Relaxed crystal structures

LaCuO3 (Pbcm), relaxed in r2SCAN+U:
{"group": "Pbcm", "cell": {"a": 4.026, "b": 12.725, "c": 5.432}, "sites": [["La", "4d", 0.2591, 0.9141, 0.25], ["Cu", "4d", 0.0986, 0.174, 0.25], ["O", "4c", 0.8827, 0.25, 0], ["O", "8e", 0.2537, 0.0845, 0.0172]]}
